Relaxed crystal structures

ScTaMn4 (R3m), relaxed in r2SCAN:
{"group": "R3m", "cell": {"a": 5.105, "c": 11.855}, "sites": [["Sc", "3a", 0, 0, 0], ["Ta", "3a", 0, 0, 0.2503], ["Mn", "3a", 0, 0, 0.6268], ["Mn", "9b", 0.1664, 0.8336, 0.4607]]}

ScTaMn4 (F-43m), relaxed in LDA:
{"group": "F-43m", "cell": {"a": 6.716}, "sites": [["Sc", "4a", 0, 0, 0], ["Ta", "4c", 0.25, 0.25, 0.25], ["Mn", "16e", 0.6248, 0.6248, 0.6248]]}

Cu2ScTiS4 (P3m1), relaxed in r2SCAN:
{"group": "P3m1", "cell": {"a": 3.67, "c": 12.002}, "sites": [["Sc", "1a", 0, 0, 0], ["Ti", "1a", 0, 0, 0.4996], ["S", "1b", "1/3", "2/3", 0.1305], ["Cu", "1c", "2/3", "1/3", 0.2046], ["S", "1c", "2/3", "1/3", 0.3914], ["S", "1b", "1/3", "2/3", 0.6238], ["Cu", "1c", "2/3", "1/3", 0.6981], ["S", "1c", "2/3", "1/3", 0.8853]]}

Cu4MgSc4Ti2S12 (R-3m), relaxed in r2SCAN:
{"group": "R-3m", "cell": {"a": 3.67, "c": 108.439}, "sites": [["Mg", "3a", 0, 0, 0], ["S", "6c", 0, 0, 0.6804], ["Sc", "6c", 0, 0, 0.3624], ["S", "6c", 0, 0, 0.0414], ["Cu", "6c", 0, 0, 0.0623], ["S", "6c", 0, 0, 0.7369], ["Sc", "6c", 0, 0, 0.4182], ["S", "6c", 0, 0, 0.0975], ["Cu", "6c", 0, 0, 0.1182], ["S", "6c", 0, 0, 0.7932], ["Ti", "6c", 0, 0, 0.474], ["S", "6c", 0, 0, 0.1518]]}

Sc6Fe16Si7 (I4/mmm), relaxed in r2SCAN:
{"group": "I4/mmm", "cell": {"a": 8.117, "c": 12.014}, "sites": [["Sc", "4e", 0, 0, 0.3099], ["Sc", "8h", 0.2881, 0.2881, 0], ["Fe", "16n", 0, 0.2342, 0.1291], ["Fe", "16n", 0, 0.3489, 0.3303], ["Si", "2a", 0, 0, 0], ["Si", "4c", 0, 0.5, 0], ["Si", "8f", 0.25, 0.25, 0.25]]}

Sc4Fe7Si (P-3m1), relaxed in r2SCAN:
{"group": "P-3m1", "cell": {"a": 5.001, "c": 8.096}, "sites": [["Sc", "2d", "1/3", "2/3", 0.0608], ["Sc", "2d", "1/3", "2/3", 0.4362], ["Si", "1a", 0, 0, 0], ["Fe", "1b", 0, 0, 0.5], ["Fe", "6i", 0.8314, 0.1686, 0.2488]]}

ScNbFe3Ge (P63mc), relaxed in r2SCAN:
{"group": "P6_3mc", "cell": {"a": 4.951, "c": 8.065}, "sites": [["Sc", "2b", "1/3", "2/3", 0.061], ["Nb", "2b", "1/3", "2/3", 0.4325], ["Ge", "2a", 0, 0, -0.0027], ["Fe", "6c", 0.8274, 0.1726, 0.248]]}

ScZrVFe3 (P63mc), relaxed in r2SCAN:
{"group": "P6_3mc", "cell": {"a": 5.084, "c": 8.169}, "sites": [["Sc", "2b", "1/3", "2/3", 0.063], ["Zr", "2b", "1/3", "2/3", 0.4369], ["V", "2a", 0, 0, 0.0007], ["Fe", "6c", 0.8292, 0.1708, 0.2502]]}

Sc3VFe5 (R-3m), relaxed in r2SCAN:
{"group": "R-3m", "cell": {"a": 5.068, "c": 36.594}, "sites": [["Fe", "3a", 0, 0, 0], ["Fe", "18h", 0.1684, 0.8316, 0.0552], ["Fe", "9d", 0.5, 0, 0.5], ["V", "6c", 0, 0, 0.1113], ["Sc", "6c", 0, 0, 0.3199], ["Sc", "6c", 0, 0, 0.2373], ["Sc", "6c", 0, 0, 0.4589]]}

Sc2CrFe3 (P63/mmc), relaxed in r2SCAN:
{"group": "P6_3/mmc", "cell": {"a": 5.04, "c": 8.214}, "sites": [["Sc", "4f", "1/3", "2/3", 0.0647], ["Cr", "2a", 0, 0, 0], ["Fe", "6h", 0.8274, 0.6548, 0.25]]}

Sc3VFe5 (C2/c), relaxed in r2SCAN:
{"group": "C2/c", "cell": {"a": 7.118, "b": 7.126, "c": 11.342, "beta": 109.01}, "sites": [["V", "4a", 0, 0, 0], ["Fe", "4c", 0.25, 0.25, 0], ["Fe", "8f", 0.3349, -0.0036, 0.1672], ["Fe", "8f", 0.0822, 0.2496, 0.1681], ["Sc", "4e", 0, 0.8678, 0.25], ["Sc", "8f", 0.1648, 0.6189, 0.0859]]}

Sc4ZrV2Fe8 (I41/a), relaxed in r2SCAN:
{"group": "I4_1/a", "origin": 2, "cell": {"a": 11.321, "c": 7.161}, "sites": [["Zr", "4a", 0, 0.25, 0.125], ["Sc", "16f", 0.2028, 0.6491, 0.1356], ["V", "8c", 0, 0, 0], ["Fe", "16f", 0.8007, 0.1005, 0.0031], ["Fe", "16f", 0.5983, 0.2015, -0.0009]]}
